Relaxed crystal structures

Cu(BF4)F (C2/c), relaxed in r2SCAN:
{"group": "C2/c", "cell": {"a": 6.926, "b": 7.978, "c": 6.825, "beta": 114.98}, "sites": [["Cu", "4a", 0, 0, 0], ["B", "4e", 0, 0.3346, 0.25], ["F", "4e", 0, 0.9131, 0.25], ["F", "8f", 0.0899, 0.2307, 0.1419], ["F", "8f", 0.1593, 0.4329, 0.4001]]}

GdZrB4 (P6/mmm), relaxed in r2SCAN:
{"group": "P6/mmm", "cell": {"a": 3.219, "c": 7.552}, "sites": [["Gd", "1a", 0, 0, 0], ["Zr", "1b", 0, 0, 0.5], ["B", "4h", "1/3", "2/3", 0.2686]]}

TbZrB4 (P6/mmm), relaxed in r2SCAN:
{"group": "P6/mmm", "cell": {"a": 3.219, "c": 7.485}, "sites": [["Tb", "1a", 0, 0, 0], ["Zr", "1b", 0, 0, 0.5], ["B", "4h", "1/3", "2/3", 0.2663]]}
